Relaxed surfaces of Y5Ru2O12 (C2/m)

Miller indices refer to the conventional cell with roughly a = 12.3 Å, b = 5.8 Å, c = 7.3 Å, beta = 107.5°. A slab's termination, or an adsorbate's site, needn't be the most stable one. Unless it was free, the lattice is the bulk crystal's, which may come from another functional.

A (11-2) slab with H2O added as an adsorbate (2 H, 49 O, 8 Ru and 20 Y atoms, net moment 2 μB), relaxed in r2SCAN with the first 56 atoms held:
79
Lattice="6.7993 0 0 0.1207 11.8213 0 0 0 26.9723" pbc="T T F"
O 3.85 6.536 6.416
O 4.484 3.795 6.798
O 1.173 5.745 6.777
Ru 2.882 4.855 6.916
O 1.017 9.835 6.955
O 4.634 11.667 7.007
O 1.876 3.18 7.072
Y 0.453 7.771 7.578
Y 3.128 10.156 7.635
Y 6.774 11.718 7.636
Y 3.654 1.806 7.702
Y 6.636 4.015 7.695
O 5.064 8.643 7.996
Ru 4.077 6.895 8.278
O 2.063 0.2 8.389
O 5.876 1.953 8.367
O 5.799 6.027 8.413
O 2.461 7.966 8.44
O 3.098 5.237 8.757
O 6.297 10.791 9.51
O 3.413 2.263 9.899
O 0.299 4.061 9.909
O 0.167 8.087 9.875
Ru 5.341 9.13 9.945
O 3.622 10.039 9.879
O 4.366 7.43 10.286
Y 2.676 0.213 10.601
Y 5.573 2.469 10.595
Y 2.466 4.23 10.697
Y 6.165 5.982 10.749
Y 2.263 8.243 10.8
O 0.588 1.044 11.116
O 4.643 4.389 11.429
Ru 6.504 11.129 11.428
O 4.782 0.377 11.486
O 1.526 6.185 11.468
O 1.416 10.251 11.501
O 5.529 9.476 11.875
O 1.861 3.203 12.597
O 2.488 0.481 12.986
Ru 0.886 1.55 13.044
O 5.975 2.428 12.971
O 5.865 6.494 13.004
O 2.747 8.29 13.044
O 6.803 11.634 13.356
Y 5.128 4.436 13.672
Y 1.225 6.697 13.723
Y 4.925 8.449 13.776
Y 4.594 0.644 13.871
Y 1.817 10.21 13.877
O 3.025 5.249 14.186
Ru 2.05 3.549 14.527
O 3.769 2.639 14.593
O 0.425 4.592 14.597
O 0.292 8.618 14.564
O 3.978 10.416 14.574
O 1.103 1.877 14.964
O 4.284 7.489 15.859
O 5.222 0.692 16.054
O 4.936 4.763 16.078
O 1.534 6.67 16.109
O 1.601 10.675 16.143
Ru 3.281 5.776 16.174
O 2.315 3.999 16.469
Y 0.629 0.95 16.841
Y 4.26 2.551 16.825
Y 0.726 8.746 16.761
Y 3.826 10.942 16.765
Y 0.195 4.832 16.976
O 5.625 9.678 17.214
O 2.77 1.044 17.449
O 6.381 2.804 17.509
Ru 4.562 7.974 17.633
O 3.567 6.283 18.022
O 6.17 7.278 18.119
O 3.153 9.047 18.051
H 2.266 5.832 18.72
O 1.34 5.464 18.95
H 0.846 6.197 19.336

A (11-2) slab with H2O added as an adsorbate (2 H, 49 O, 8 Ru and 20 Y atoms), relaxed in r2SCAN with the first 56 atoms held:
79
Lattice="6.7993 0 0 0.1207 11.8213 0 0 0 26.9723" pbc="T T F"
O 3.85 6.536 6.416
O 4.484 3.795 6.798
O 1.173 5.745 6.777
Ru 2.882 4.855 6.916
O 1.017 9.835 6.955
O 4.634 11.667 7.007
O 1.876 3.18 7.072
Y 0.453 7.771 7.578
Y 3.128 10.156 7.635
Y 6.774 11.718 7.636
Y 3.654 1.806 7.702
Y 6.636 4.015 7.695
O 5.064 8.643 7.996
Ru 4.077 6.895 8.278
O 2.063 0.2 8.389
O 5.876 1.953 8.367
O 5.799 6.027 8.413
O 2.461 7.966 8.44
O 3.098 5.237 8.757
O 6.297 10.791 9.51
O 3.413 2.263 9.899
O 0.299 4.061 9.909
O 0.167 8.087 9.875
Ru 5.341 9.13 9.945
O 3.622 10.039 9.879
O 4.366 7.43 10.286
Y 2.676 0.213 10.601
Y 5.573 2.469 10.595
Y 2.466 4.23 10.697
Y 6.165 5.982 10.749
Y 2.263 8.243 10.8
O 0.588 1.044 11.116
O 4.643 4.389 11.429
Ru 6.504 11.129 11.428
O 4.782 0.377 11.486
O 1.526 6.185 11.468
O 1.416 10.251 11.501
O 5.529 9.476 11.875
O 1.861 3.203 12.597
O 2.488 0.481 12.986
Ru 0.886 1.55 13.044
O 5.975 2.428 12.971
O 5.865 6.494 13.004
O 2.747 8.29 13.044
O 6.803 11.634 13.356
Y 5.128 4.436 13.672
Y 1.225 6.697 13.723
Y 4.925 8.449 13.776
Y 4.594 0.644 13.871
Y 1.817 10.21 13.877
O 3.025 5.249 14.186
Ru 2.05 3.549 14.527
O 3.769 2.639 14.593
O 0.425 4.592 14.597
O 0.292 8.618 14.564
O 3.978 10.416 14.574
O 1.095 1.887 14.961
O 4.29 7.457 15.726
O 5.192 0.648 16.078
O 4.93 4.73 16.05
O 1.602 6.657 16.067
O 1.507 10.723 16.097
Ru 3.322 5.782 16.185
O 2.339 4.032 16.467
Y 0.599 0.96 16.833
Y 4.25 2.52 16.835
Y 0.754 8.671 16.763
Y 3.719 10.887 16.766
Y 0.17 4.883 16.974
O 5.499 9.517 17.393
O 2.742 1.01 17.463
O 6.349 2.811 17.504
Ru 4.508 7.856 17.561
O 6.207 6.989 17.724
O 2.888 8.896 17.694
O 3.561 6.156 18.076
H 2.232 5.707 18.791
O 1.314 5.357 19.027
H 0.833 6.115 19.378

A (11-2) slab with H2O added as an adsorbate (2 H, 49 O, 8 Ru and 20 Y atoms), relaxed in r2SCAN with the first 56 atoms held:
79
Lattice="6.7993 0 0 0.1207 11.8213 0 0 0 26.9723" pbc="T T F"
O 3.85 6.536 6.416
O 4.484 3.795 6.798
O 1.173 5.745 6.777
Ru 2.882 4.855 6.916
O 1.017 9.835 6.955
O 4.634 11.667 7.007
O 1.876 3.18 7.072
Y 0.453 7.771 7.578
Y 3.128 10.156 7.635
Y 6.774 11.718 7.636
Y 3.654 1.806 7.702
Y 6.636 4.015 7.695
O 5.064 8.643 7.996
Ru 4.077 6.895 8.278
O 2.063 0.2 8.389
O 5.876 1.953 8.367
O 5.799 6.027 8.413
O 2.461 7.966 8.44
O 3.098 5.237 8.757
O 6.297 10.791 9.51
O 3.413 2.263 9.899
O 0.299 4.061 9.909
O 0.167 8.087 9.875
Ru 5.341 9.13 9.945
O 3.622 10.039 9.879
O 4.366 7.43 10.286
Y 2.676 0.213 10.601
Y 5.573 2.469 10.595
Y 2.466 4.23 10.697
Y 6.165 5.982 10.749
Y 2.263 8.243 10.8
O 0.588 1.044 11.116
O 4.643 4.389 11.429
Ru 6.504 11.129 11.428
O 4.782 0.377 11.486
O 1.526 6.185 11.468
O 1.416 10.251 11.501
O 5.529 9.476 11.875
O 1.861 3.203 12.597
O 2.488 0.481 12.986
Ru 0.886 1.55 13.044
O 5.975 2.428 12.971
O 5.865 6.494 13.004
O 2.747 8.29 13.044
O 6.803 11.634 13.356
Y 5.128 4.436 13.672
Y 1.225 6.697 13.723
Y 4.925 8.449 13.776
Y 4.594 0.644 13.871
Y 1.817 10.21 13.877
O 3.025 5.249 14.186
Ru 2.05 3.549 14.527
O 3.769 2.639 14.593
O 0.425 4.592 14.597
O 0.292 8.618 14.564
O 3.978 10.416 14.574
O 1.093 1.888 14.963
O 4.304 7.464 15.725
O 4.925 4.71 16.036
O 5.208 0.654 16.081
O 1.593 6.648 16.065
O 1.513 10.721 16.102
Ru 3.319 5.792 16.195
O 2.328 4.034 16.474
Y 0.618 0.952 16.833
Y 4.26 2.513 16.835
Y 0.735 8.667 16.77
Y 3.74 10.852 16.763
Y 0.14 4.898 16.884
O 5.506 9.488 17.372
O 2.758 1.001 17.473
O 6.371 2.837 17.526
Ru 4.505 7.797 17.612
O 6.212 6.907 17.699
O 2.876 8.887 17.723
O 3.529 6.125 18.076
H 3.562 8.585 19.665
O 4.397 8.095 19.788
H 4.115 7.198 20.021

A (11-2) slab (48 O, 8 Ru and 20 Y atoms), relaxed in r2SCAN with the first 56 atoms held:
76
Lattice="6.7993 0 0 0.1207 11.8213 0 0 0 26.9723" pbc="T T F"
O 3.85 6.536 6.416
O 4.484 3.795 6.798
O 1.173 5.745 6.777
Ru 2.882 4.855 6.916
O 1.017 9.835 6.955
O 4.634 11.667 7.007
O 1.876 3.18 7.072
Y 0.453 7.771 7.578
Y 3.128 10.156 7.635
Y 6.774 11.718 7.636
Y 3.654 1.806 7.702
Y 6.636 4.015 7.695
O 5.064 8.643 7.996
Ru 4.077 6.895 8.278
O 2.063 0.2 8.389
O 5.876 1.953 8.367
O 5.799 6.027 8.413
O 2.461 7.966 8.44
O 3.098 5.237 8.757
O 6.297 10.791 9.51
O 3.413 2.263 9.899
O 0.299 4.061 9.909
O 0.167 8.087 9.875
Ru 5.341 9.13 9.945
O 3.622 10.039 9.879
O 4.366 7.43 10.286
Y 2.676 0.213 10.601
Y 5.573 2.469 10.595
Y 2.466 4.23 10.697
Y 6.165 5.982 10.749
Y 2.263 8.243 10.8
O 0.588 1.044 11.116
O 4.643 4.389 11.429
Ru 6.504 11.129 11.428
O 4.782 0.377 11.486
O 1.526 6.185 11.468
O 1.416 10.251 11.501
O 5.529 9.476 11.875
O 1.861 3.203 12.597
O 2.488 0.481 12.986
Ru 0.886 1.55 13.044
O 5.975 2.428 12.971
O 5.865 6.494 13.004
O 2.747 8.29 13.044
O 6.803 11.634 13.356
Y 5.128 4.436 13.672
Y 1.225 6.697 13.723
Y 4.925 8.449 13.776
Y 4.594 0.644 13.871
Y 1.817 10.21 13.877
O 3.025 5.249 14.186
Ru 2.05 3.549 14.527
O 3.769 2.639 14.593
O 0.425 4.592 14.597
O 0.292 8.618 14.564
O 3.978 10.416 14.574
O 1.094 1.888 14.962
O 4.296 7.443 15.716
O 4.931 4.714 16.033
O 5.208 0.658 16.083
O 1.593 6.652 16.06
O 1.516 10.725 16.105
Ru 3.316 5.785 16.195
O 2.328 4.036 16.476
Y 0.618 0.961 16.837
Y 4.264 2.523 16.837
Y 0.757 8.664 16.778
Y 3.738 10.873 16.77
Y 0.14 4.908 16.896
O 5.517 9.499 17.402
O 2.759 1.012 17.464
O 6.376 2.844 17.517
Ru 4.512 7.824 17.557
O 6.219 6.933 17.698
O 2.91 8.884 17.672
O 3.542 6.144 18.057
